Relaxed structures from a DFT study of Si on Hf's site near the interface of amorphous HfO2 on amorphous InGaZnO4

They can include metastable forms and reference structures, such as a clean host or a free molecule. Learned potentials proposed many of the starting structures, and made any amorphous part.

A periodic cell (Ga20Hf39In20O160SiZn20, charge +2), relaxed in HSE06:
260
Lattice="11 0 0 0 11 0 0 0 26.3517" pbc="T T T"
O 5.998 8.434 0.11
In 1.571 9.303 0.087
O 5.156 0.071 0.434
O 4.344 5.758 0.427
O 3.328 8.301 0.627
Ga 0.841 4.208 0.791
O 10.298 5.374 0.78
Zn 5.253 2.008 0.998
In 9.002 2.432 1.089
O 0.086 7.885 1.167
O 7.744 9.746 1.438
Zn 6.979 7.551 1.609
O 7.208 5.439 1.747
O 0.697 10.305 1.75
In 4.729 9.534 1.752
O 1.822 5.406 1.944
In 9.731 9.457 1.925
In 1.853 1.029 1.968
O 6.845 2.44 2.114
Zn 7.278 0.483 2.16
O 3.692 2.104 2.192
O 0.955 2.918 2.174
In 3.652 6.562 2.221
Ga 9.007 5.565 2.322
O 8.755 7.465 2.419
Ga 0.717 6.796 2.52
O 9.184 0.942 2.754
O 9.251 3.739 2.781
O 5.337 7.772 2.766
O 3.17 10.452 2.806
Zn 2.937 3.723 2.931
Zn 6.235 4.133 2.917
O 2.026 7.861 3.132
O 4.524 4.832 3.434
O 5.862 10.841 3.398
O 10.504 5.957 3.642
Ga 1.621 9.617 3.602
Zn 4.216 0.887 3.724
In 0.143 3.901 3.899
O 10.372 9.28 3.951
O 1.204 0.568 4.095
Zn 8.293 2.425 4.051
In 10.193 0.335 4.64
O 2.032 4.046 4.64
O 7.698 5.985 4.563
In 9.127 7.609 4.592
In 5.819 7.18 4.729
O 3.717 6.832 4.912
Ga 6.817 10.376 4.889
O 6.76 3.267 4.967
O 7.29 8.654 4.976
O 10.194 2.639 5.226
O 8.179 0.635 5.302
O 3.731 1.673 5.395
O 2.11 9.442 5.436
In 3.678 4.849 5.564
Ga 7.261 4.79 5.891
In 2.027 0.588 6.119
Zn 5.413 2.126 6.091
Ga 3.03 8.007 6.109
O 5.653 5.608 6.296
O 5.952 0.074 6.355
O 9.925 7.494 6.506
O 10.98 10.716 6.515
O 4.77 8.453 6.723
Zn 0.416 8.766 6.816
Ga 10.63 3.028 6.993
Ga 7.731 0.946 7.148
O 1.841 7.397 7.346
O 0.071 4.748 7.431
O 8.335 4.857 7.392
Ga 4.866 10.111 7.506
O 1.002 1.898 7.613
O 3.319 4.507 7.575
Ga 9.755 6.069 7.609
O 6.482 2.252 7.691
Zn 5.56 6.946 7.74
O 3.135 10.696 7.729
O 9.196 2.139 7.8
Zn 1.756 5.589 8.086
O 8.465 10.56 8.094
In 10.399 0.354 8.459
O 7.197 7.263 8.7
O 0.597 9.504 8.843
In 7.802 3.451 8.945
O 5.762 10.403 9.052
Zn 2.037 2.237 9.176
Ga 4.205 4.521 9.276
O 4.525 6.417 9.277
O 10.249 6.646 9.342
In 7.564 9.17 9.289
Ga 2.369 9.978 9.283
Zn 5.501 1.383 9.466
O 3.94 2.67 9.55
O 6.114 4.464 10.024
O 3.648 8.885 9.992
O 2.399 5.394 10.113
Ga 10.895 8.305 10.081
O 2.156 0.453 10.297
O 7.184 1.941 10.284
O 10.098 0.894 10.411
O 9.007 3.95 10.622
In 6.337 6.584 10.558
Ga 3.163 7.128 10.55
O 9.279 9.004 10.612
Ga 9.62 5.675 10.796
O 1.366 2.74 10.958
O 1.4 7.905 11.072
O 6.482 8.767 11.096
Ga 4.915 9.838 11.094
O 5.044 0.662 11.308
In 8.332 0.674 11.383
Zn 0.65 0.622 11.571
In 3.393 1.835 11.58
Ga 1.707 4.399 11.633
O 8.176 6.424 11.621
Zn 6.784 3.36 11.703
O 10.995 5.197 11.915
O 4.555 6.731 11.883
O 3.502 3.913 12.136
In 9.861 3.249 12.491
In 8.591 8.451 12.553
O 0.303 9.969 12.587
O 4.217 9.41 12.761
O 7.938 2.183 12.901
Ga 4.468 5.213 12.886
Ga 1.058 8.342 12.955
O 8.138 10.523 13.043
O 10.791 1.586 13.218
O 6.196 4.533 13.175
O 10.396 7.491 13.349
O 2.679 1.039 13.35
O 2.007 6.72 13.445
Zn 5.513 8.229 13.424
O 1.192 3.936 13.593
Zn 7.77 5.813 13.714
O 7.221 7.635 13.814
O 9.389 4.619 14.014
Zn 10.274 10.742 13.96
Hf 0.231 5.738 14.118
Zn 3.304 10.335 14.143
Hf 1.455 2.146 14.465
Hf 7.459 1.01 14.645
O 4.252 5.52 14.71
O 1.868 8.88 14.745
O 5.687 2.3 15.101
Hf 2.994 7.149 15.243
O 4.714 8.221 15.27
Hf 5.685 4.271 15.387
O 8.992 10.926 15.428
O 0.694 0.34 15.538
O 8.476 2.401 15.732
O 7.343 5.259 15.72
O 6.102 10.898 15.719
O 1.647 5.681 15.807
O 2.899 2.63 15.868
O 10.206 6.038 15.916
O 0.153 2.814 15.956
O 3.415 10.738 16.072
Hf 9.183 4.315 16.219
Hf 4.539 1.309 16.539
Hf 10.039 1.202 16.594
Hf 5.795 9.106 16.699
Hf 1.352 9.756 16.686
O 7.534 8.27 16.771
O 2.428 7.866 17.131
O 10.841 8.309 17.081
O 5.409 4.324 17.337
Hf 0.615 6.439 17.404
Hf 1.759 3.352 17.492
O 10.854 4.326 17.679
O 5.104 7.461 17.873
O 10.467 10.635 17.851
O 8.285 4.653 18.008
Hf 9.039 8.874 17.975
O 5.895 1.51 18.069
Hf 6.661 6.111 18.096
O 9.348 2.021 18.321
O 3.503 2.283 18.27
O 2.274 10.264 18.358
O 2.097 5.16 18.528
O 5.096 9.95 18.524
O 7.971 10.481 18.551
O 1.073 1.947 18.672
O 8.092 7.295 19.021
Hf 3.533 8.515 18.991
Hf 5.281 3.264 19.173
O 10.601 6.151 19.237
Hf 9.731 3.848 19.322
Hf 9.616 0.464 19.65
Hf 6.286 0.227 19.692
Hf 2.584 0.864 19.652
O 5.78 5.374 19.66
O 1.666 7.779 19.678
O 9.958 8.911 19.955
O 6.914 2.751 20.219
Hf 1.355 5.768 20.34
O 4.615 1.299 20.383
Hf 9.283 6.935 20.636
O 2.928 9.936 20.641
O 0.445 0.203 20.669
O 0.436 4 20.681
O 8.737 4.959 20.688
O 4.236 7.628 20.655
O 9.631 2.256 20.788
O 4.141 3.837 20.759
O 8.056 0.143 20.921
Hf 0.841 9.127 21.035
O 2.281 1.927 21.415
O 5.934 9.854 21.416
Hf 4.616 5.736 21.547
O 0.109 7 21.711
Hf 0.377 2.251 21.775
Hf 7.617 3.679 21.881
O 2.524 5.886 21.929
O 7.989 7.751 21.939
O 6.432 5.282 22.226
Hf 4.167 2.354 22.268
Hf 4.103 9.186 22.266
Hf 7.731 9.71 22.338
O 2.056 8.595 22.592
O 10.171 9.567 22.611
O 4.051 0.209 22.844
O 6.166 2.487 22.881
O 5.039 7.402 23.117
O 4.136 4.265 23.194
O 8.608 5.222 23.286
O 8.705 2.69 23.38
O 0.469 3.297 23.511
Hf 1.456 6.84 23.456
O 0.246 0.814 23.596
Hf 7.172 6.695 23.593
Si 10.133 10.654 23.79
O 8.544 0.023 23.853
O 7.162 8.783 24.092
O 3.246 2.099 24.242
Hf 9.744 4.101 24.441
O 6.126 0.274 24.52
O 10.987 5.752 24.511
O 3.878 9.28 24.522
Hf 7.162 2.034 24.631
O 2.971 6.249 24.64
Hf 4.114 0.224 24.848
Hf 1.357 2.081 24.95
O 5.825 5.787 24.89
O 0.798 8.084 24.963
Hf 4.024 4.387 25.153
Hf 4.486 7.428 25.334
O 8.33 6.689 25.437
O 10.435 10.23 25.404
O 5.501 2.957 25.656
Hf 7.251 10.012 25.738
O 8.206 3.607 25.773
Hf 10.223 7.071 25.842
O 9.447 9.259 25.808
O 2.177 0.424 26.009
O 2.195 3.708 25.96
O 10.74 2.81 26.093
Zn 7.04 5.128 26.227
O 7.943 0.97 26.29

A periodic cell (Ga20Hf39In20O160SiZn20, charge +1, net moment 1 μB), relaxed in HSE06:
260
Lattice="11 0 0 0 11 0 0 0 26.3517" pbc="T T T"
O 6.058 8.443 0.125
In 1.569 9.377 0.059
O 5.11 0.133 0.444
O 4.407 5.763 0.417
O 3.361 8.343 0.603
Ga 0.846 4.238 0.766
O 10.329 5.424 0.804
Zn 5.25 2.047 0.992
In 9.049 2.462 1.056
O 0.163 7.894 1.173
O 7.705 9.82 1.525
Zn 6.97 7.559 1.648
O 7.22 5.468 1.724
In 9.735 9.446 1.833
In 4.751 9.585 1.75
O 0.725 10.322 1.788
In 1.876 1.067 1.938
O 1.859 5.427 1.932
O 6.84 2.504 2.087
Zn 7.282 0.567 2.18
O 3.701 2.161 2.201
O 0.975 2.955 2.169
In 3.662 6.613 2.171
Ga 9.034 5.588 2.284
O 8.764 7.476 2.388
Ga 0.749 6.809 2.534
O 9.186 1.035 2.77
O 9.261 3.778 2.764
O 5.33 7.812 2.774
O 3.186 10.495 2.811
Zn 2.936 3.788 2.909
Zn 6.241 4.173 2.915
O 2.06 7.88 3.144
O 4.54 4.883 3.439
O 5.854 10.904 3.412
O 10.518 5.988 3.648
Ga 1.631 9.649 3.565
Zn 4.208 0.941 3.728
In 0.146 3.921 3.887
O 10.334 9.3 3.909
Zn 8.319 2.47 4.047
O 1.204 0.605 4.098
In 10.188 0.338 4.604
O 2.032 4.078 4.634
O 7.682 6.013 4.561
In 9.119 7.636 4.565
In 5.801 7.193 4.731
O 3.714 6.848 4.943
Ga 6.817 10.396 4.877
O 6.775 3.281 4.971
O 7.274 8.669 4.973
O 10.184 2.678 5.224
O 8.185 0.64 5.307
O 3.727 1.706 5.413
O 2.087 9.46 5.423
In 3.68 4.859 5.559
Ga 7.261 4.812 5.888
In 2.013 0.606 6.106
Zn 5.421 2.145 6.083
Ga 3.013 8.035 6.109
O 5.65 5.612 6.307
O 5.953 0.09 6.354
O 9.912 7.511 6.493
O 10.961 10.731 6.505
O 4.754 8.476 6.733
Zn 0.399 8.786 6.798
Ga 10.618 3.049 6.989
Ga 7.726 0.955 7.142
O 0.066 4.767 7.435
O 8.332 4.873 7.39
O 1.826 7.425 7.353
Ga 4.859 10.137 7.5
O 0.988 1.913 7.61
O 3.308 4.513 7.572
Ga 9.749 6.088 7.601
O 6.476 2.261 7.694
Zn 5.544 6.963 7.735
O 3.122 10.71 7.724
O 9.187 2.155 7.8
Zn 1.752 5.608 8.072
O 8.451 10.577 8.11
In 10.389 0.369 8.451
O 7.178 7.273 8.704
O 0.585 9.52 8.846
In 7.785 3.463 8.94
O 5.746 10.415 9.054
Zn 2.022 2.25 9.172
Ga 4.193 4.532 9.266
O 4.503 6.435 9.268
O 10.228 6.662 9.341
In 7.543 9.18 9.29
Ga 2.361 9.99 9.276
Zn 5.483 1.387 9.471
O 3.924 2.679 9.559
O 6.093 4.476 10.008
O 3.626 8.902 10.018
O 2.389 5.393 10.104
Ga 10.882 8.317 10.079
O 2.137 0.463 10.293
O 7.163 1.954 10.285
O 10.082 0.898 10.408
Ga 3.146 7.131 10.548
O 9 3.959 10.609
In 6.309 6.592 10.559
O 9.261 9.007 10.612
Ga 9.605 5.685 10.795
O 1.337 2.748 10.95
O 1.382 7.896 11.07
O 6.465 8.767 11.097
Ga 4.9 9.835 11.123
O 5.018 0.663 11.317
In 8.315 0.677 11.376
Zn 0.634 0.608 11.569
In 3.366 1.841 11.583
Ga 1.689 4.405 11.62
O 8.153 6.424 11.623
Zn 6.753 3.349 11.705
O 10.989 5.207 11.902
O 4.529 6.729 11.874
O 3.464 3.915 12.154
In 9.855 3.237 12.466
In 8.57 8.446 12.548
O 0.281 9.949 12.575
O 4.226 9.41 12.803
O 7.918 2.173 12.895
Ga 4.436 5.224 12.891
Ga 1.04 8.323 12.956
O 8.073 10.509 13.015
O 10.757 1.563 13.203
O 6.157 4.525 13.152
O 2.624 1.021 13.33
O 10.376 7.481 13.339
O 2.002 6.704 13.446
Zn 5.523 8.27 13.515
O 1.145 3.91 13.597
Zn 7.737 5.797 13.698
O 7.224 7.639 13.846
O 9.38 4.606 13.978
Zn 10.26 10.717 13.956
Hf 0.221 5.729 14.111
Zn 3.247 10.324 14.148
Hf 1.409 2.12 14.469
Hf 7.409 0.973 14.627
O 4.244 5.523 14.717
O 1.832 8.855 14.749
O 5.641 2.26 15.082
Hf 2.979 7.148 15.266
O 4.712 8.211 15.347
Hf 5.656 4.241 15.392
O 8.944 10.883 15.391
O 0.644 0.306 15.522
O 7.335 5.193 15.649
O 8.428 2.357 15.718
O 6.075 10.834 15.728
O 1.637 5.676 15.812
O 2.859 2.614 15.853
O 10.191 6.018 15.893
O 0.095 2.772 15.96
O 3.326 10.738 16.059
Hf 9.169 4.277 16.163
Hf 4.502 1.26 16.522
Hf 9.98 1.143 16.576
Hf 1.308 9.738 16.718
Hf 5.844 9.043 16.786
O 7.513 8.037 16.967
O 2.393 7.863 17.143
O 10.793 8.266 17.14
O 5.391 4.302 17.334
Hf 0.578 6.41 17.416
Hf 1.744 3.347 17.484
O 10.861 4.346 17.642
O 10.475 10.608 17.836
O 8.293 4.622 17.936
O 5.086 7.424 17.926
O 5.842 1.472 18.037
Hf 6.739 6.124 18.157
Hf 9.048 8.748 18.17
O 9.318 1.955 18.313
O 3.458 2.275 18.257
O 2.251 10.277 18.363
O 2.085 5.144 18.531
O 5.093 9.932 18.527
O 7.95 10.393 18.567
O 1.018 2.021 18.729
Hf 3.536 8.509 19.011
Hf 5.215 3.22 19.13
O 8.116 7.192 19.233
Hf 9.782 3.757 19.259
O 10.574 6.169 19.297
Hf 6.303 0.265 19.724
Hf 9.663 0.389 19.666
Hf 2.535 0.848 19.69
O 5.813 5.307 19.693
O 1.671 7.776 19.704
O 9.986 9.019 20.014
O 6.823 2.497 20.166
Hf 1.379 5.785 20.345
O 4.536 1.253 20.364
O 8.595 4.758 20.493
O 2.939 9.925 20.646
O 0.5 0.202 20.661
O 0.368 4.059 20.704
O 4.263 7.617 20.662
O 9.625 2.216 20.779
O 4.166 3.811 20.763
O 8.094 0.135 20.936
Hf 9.273 6.626 20.892
Hf 0.832 9.121 21.079
O 2.252 1.98 21.43
O 5.966 9.897 21.451
Hf 4.673 5.713 21.559
Hf 7.556 3.515 21.743
Hf 0.351 2.304 21.805
O 0.158 6.994 21.75
O 2.575 5.868 21.917
O 7.991 7.806 21.895
Hf 4.144 2.33 22.272
O 6.516 5.188 22.265
Hf 4.137 9.19 22.263
Hf 7.775 9.734 22.375
O 2.107 8.591 22.61
O 10.248 9.577 22.689
O 4.036 0.22 22.844
O 6.154 2.385 22.844
O 8.944 5.501 22.834
O 5.111 7.388 23.082
O 4.189 4.267 23.185
O 8.639 2.858 23.338
O 0.268 0.897 23.51
O 0.407 3.382 23.516
Hf 7.251 6.684 23.538
Hf 1.526 6.839 23.47
O 8.623 0.046 23.904
Si 10.231 10.675 23.873
O 7.244 8.723 24.117
O 3.251 2.131 24.246
Hf 9.654 4.373 24.352
O 6.176 0.238 24.53
O 3.956 9.289 24.501
Hf 7.202 2.02 24.619
O 0.122 5.762 24.568
O 3.056 6.263 24.631
Hf 4.15 0.244 24.854
Hf 1.317 2.133 24.931
O 5.894 5.831 24.878
O 0.851 8.084 24.968
Hf 4.033 4.398 25.137
O 8.53 6.253 25.189
Hf 4.567 7.452 25.318
O 10.712 10.446 25.436
O 5.548 2.991 25.638
O 8.231 3.604 25.726
Hf 10.272 7.13 25.847
Hf 7.367 9.983 25.78
O 2.212 3.749 25.938
O 2.224 0.491 26.026
O 9.25 8.979 25.969
O 10.769 2.853 26.113
Zn 6.963 5.016 26.246
O 7.959 0.99 26.302

A periodic cell (Ga20Hf39In20O160SiZn20), relaxed in HSE06:
260
Lattice="11 0 0 0 11 0 0 0 26.3517" pbc="T T T"
In 1.569 9.458 0.008
O 6.048 8.414 0.13
O 4.379 5.723 0.419
O 5.221 0.106 0.45
O 3.341 8.34 0.595
Ga 0.826 4.19 0.716
O 10.311 5.408 0.785
Zn 5.207 2.023 1.012
In 9.017 2.467 1.056
O 0.188 7.872 1.17
O 7.683 9.797 1.58
O 7.216 5.504 1.74
Zn 6.991 7.625 1.68
In 4.733 9.583 1.732
In 9.736 9.415 1.813
O 0.715 10.319 1.78
In 1.905 1.062 1.943
O 1.858 5.388 1.902
O 6.81 2.514 2.078
O 0.93 2.922 2.138
In 3.646 6.631 2.146
Zn 7.249 0.562 2.157
O 3.713 2.17 2.264
Ga 9.039 5.584 2.28
O 8.78 7.469 2.424
Ga 0.753 6.774 2.514
O 9.15 1.049 2.786
O 9.235 3.776 2.767
O 5.314 7.818 2.778
O 3.186 10.474 2.837
Zn 2.929 3.817 2.884
Zn 6.216 4.189 2.865
O 2.055 7.847 3.158
O 4.541 4.907 3.443
O 5.847 10.916 3.435
O 10.528 5.963 3.644
Ga 1.606 9.625 3.551
Zn 4.201 0.925 3.764
In 0.139 3.894 3.86
O 10.353 9.298 3.908
Zn 8.287 2.464 4.034
O 1.201 0.604 4.098
In 10.181 0.342 4.584
O 2.027 4.069 4.617
O 7.681 6.008 4.577
In 9.123 7.634 4.566
In 5.796 7.171 4.716
Ga 6.817 10.387 4.879
O 6.77 3.262 4.997
O 3.712 6.843 4.972
O 7.266 8.657 4.981
O 10.183 2.676 5.223
O 8.188 0.624 5.32
O 3.718 1.698 5.447
O 2.062 9.445 5.425
In 3.672 4.847 5.553
Ga 7.256 4.802 5.891
In 1.998 0.599 6.101
Zn 5.422 2.14 6.09
Ga 3.008 8.037 6.121
O 5.644 5.597 6.315
O 5.957 0.087 6.364
O 9.915 7.515 6.493
O 10.948 10.74 6.503
O 4.744 8.484 6.747
Zn 0.398 8.797 6.782
Ga 10.617 3.052 6.98
Ga 7.726 0.955 7.141
O 0.064 4.769 7.441
O 8.331 4.878 7.395
O 1.822 7.435 7.373
Ga 4.854 10.144 7.505
O 0.983 1.916 7.613
O 3.298 4.51 7.57
Ga 9.749 6.091 7.598
O 6.473 2.254 7.71
Zn 5.549 6.967 7.723
O 3.114 10.711 7.723
O 9.185 2.162 7.799
Zn 1.75 5.615 8.071
O 8.45 10.589 8.128
In 10.39 0.382 8.45
O 7.177 7.281 8.702
O 0.581 9.535 8.847
In 7.789 3.467 8.94
O 5.74 10.419 9.062
Zn 2.03 2.26 9.161
Ga 4.197 4.54 9.255
O 4.503 6.442 9.258
O 10.224 6.674 9.337
In 7.542 9.185 9.293
Ga 2.357 9.995 9.277
Zn 5.492 1.394 9.467
O 3.929 2.687 9.555
O 6.096 4.484 9.997
O 3.627 8.911 10.018
O 2.39 5.404 10.098
Ga 10.881 8.327 10.073
O 2.145 0.473 10.291
O 7.167 1.964 10.296
O 10.084 0.914 10.41
Ga 3.148 7.139 10.539
O 9.01 3.969 10.603
In 6.307 6.598 10.555
O 9.262 9.017 10.615
Ga 9.607 5.696 10.791
O 1.341 2.759 10.939
O 1.384 7.912 11.061
O 6.466 8.773 11.097
Ga 4.904 9.844 11.117
O 5.024 0.673 11.316
In 8.321 0.682 11.381
Zn 0.641 0.631 11.565
In 3.373 1.854 11.575
Ga 1.695 4.414 11.614
O 8.155 6.434 11.619
Zn 6.752 3.351 11.707
O 10.999 5.224 11.89
O 4.528 6.739 11.862
O 3.472 3.927 12.143
In 9.865 3.246 12.456
In 8.579 8.46 12.553
O 0.291 9.971 12.57
O 4.234 9.423 12.801
O 7.934 2.184 12.896
Ga 4.437 5.238 12.886
Ga 1.052 8.346 12.949
O 8.069 10.518 13.02
O 6.154 4.534 13.133
O 10.779 1.585 13.201
O 2.638 1.043 13.327
O 10.388 7.501 13.326
O 2.013 6.731 13.437
Zn 5.536 8.297 13.526
O 1.163 3.932 13.583
Zn 7.733 5.8 13.673
O 7.231 7.648 13.842
O 9.396 4.623 13.959
Zn 10.298 10.743 13.968
Hf 0.234 5.748 14.097
Zn 3.267 10.35 14.148
Hf 1.435 2.149 14.473
Hf 7.43 0.99 14.634
O 4.251 5.549 14.71
O 1.844 8.883 14.741
O 5.66 2.28 15.088
Hf 2.986 7.176 15.264
Hf 5.652 4.261 15.404
O 4.723 8.236 15.352
O 8.976 10.914 15.388
O 0.671 0.339 15.521
O 7.342 5.193 15.602
O 8.451 2.379 15.718
O 6.106 10.852 15.734
O 2.881 2.657 15.848
O 1.64 5.698 15.796
O 10.194 6.046 15.867
O 0.115 2.809 15.954
O 3.354 10.775 16.048
Hf 9.169 4.308 16.14
Hf 4.522 1.29 16.535
Hf 10.006 1.175 16.586
Hf 1.314 9.761 16.72
Hf 5.865 9.066 16.797
O 7.532 8.062 16.987
O 2.393 7.885 17.133
O 10.793 8.302 17.119
O 5.406 4.313 17.343
Hf 0.566 6.443 17.398
Hf 1.749 3.391 17.479
O 10.845 4.382 17.642
O 10.496 10.635 17.831
O 8.278 4.659 17.905
O 5.092 7.441 17.921
O 5.858 1.485 18.051
Hf 6.732 6.154 18.202
Hf 9.067 8.767 18.203
O 9.307 1.963 18.313
O 3.469 2.308 18.253
O 2.288 10.296 18.34
O 2.075 5.193 18.516
O 5.124 9.943 18.535
O 7.97 10.414 18.592
O 1.018 2.056 18.695
Hf 3.556 8.537 19.018
Hf 5.231 3.226 19.157
Hf 9.739 3.769 19.233
O 10.557 6.289 19.256
O 8.093 7.234 19.277
Hf 9.693 0.408 19.691
Hf 2.541 0.866 19.674
O 5.791 5.33 19.707
O 1.679 7.834 19.694
Hf 6.335 0.282 19.757
O 9.994 9.091 20.027
O 6.846 2.516 20.188
Hf 1.379 5.877 20.327
O 4.552 1.268 20.359
O 8.544 4.775 20.451
O 0.565 0.199 20.571
O 0.306 4.192 20.649
O 2.982 9.949 20.64
O 4.261 7.611 20.656
O 9.657 2.259 20.773
O 4.18 3.819 20.784
Hf 9.276 6.607 20.898
O 8.132 0.153 20.981
Hf 0.848 9.175 21.093
O 2.259 2.043 21.359
O 6.01 9.881 21.445
Hf 4.641 5.712 21.579
O 0.154 7.015 21.741
Hf 0.388 2.471 21.782
Hf 7.572 3.544 21.794
O 2.549 5.873 21.921
O 8.058 7.81 21.94
Hf 4.116 2.317 22.288
O 6.479 5.196 22.276
Hf 4.158 9.206 22.272
Hf 7.8 9.739 22.419
O 2.14 8.601 22.605
O 10.397 9.571 22.709
O 4.122 0.212 22.83
O 6.139 2.417 22.85
O 8.908 5.41 22.812
O 5.08 7.388 23.091
O 0.165 1.016 23.222
O 4.124 4.228 23.229
O 8.61 2.834 23.395
O 0.387 3.422 23.544
Hf 7.247 6.668 23.543
Hf 1.497 6.869 23.479
Si 10.355 10.726 23.843
O 8.725 10.93 23.974
O 3.052 1.967 24.134
O 7.215 8.696 24.12
Hf 9.658 4.343 24.404
O 6.237 0.208 24.492
O 0.071 5.815 24.533
O 3.967 9.321 24.521
Hf 7.141 2.032 24.651
O 3.013 6.272 24.654
Hf 4.201 0.281 24.864
Hf 1.166 1.872 24.918
O 5.874 5.836 24.88
O 0.807 8.148 24.956
Hf 3.931 4.388 25.176
O 8.516 6.226 25.171
Hf 4.561 7.46 25.308
O 0.17 10.875 25.258
O 5.373 2.835 25.579
O 8.135 3.612 25.76
Hf 7.418 9.946 25.8
O 2.168 3.625 25.916
Hf 10.242 7.177 25.853
O 10.68 2.866 26.057
O 9.198 8.916 26.05
O 2.44 0.532 26.193
Zn 7.003 5.136 26.247
O 7.963 0.977 26.313
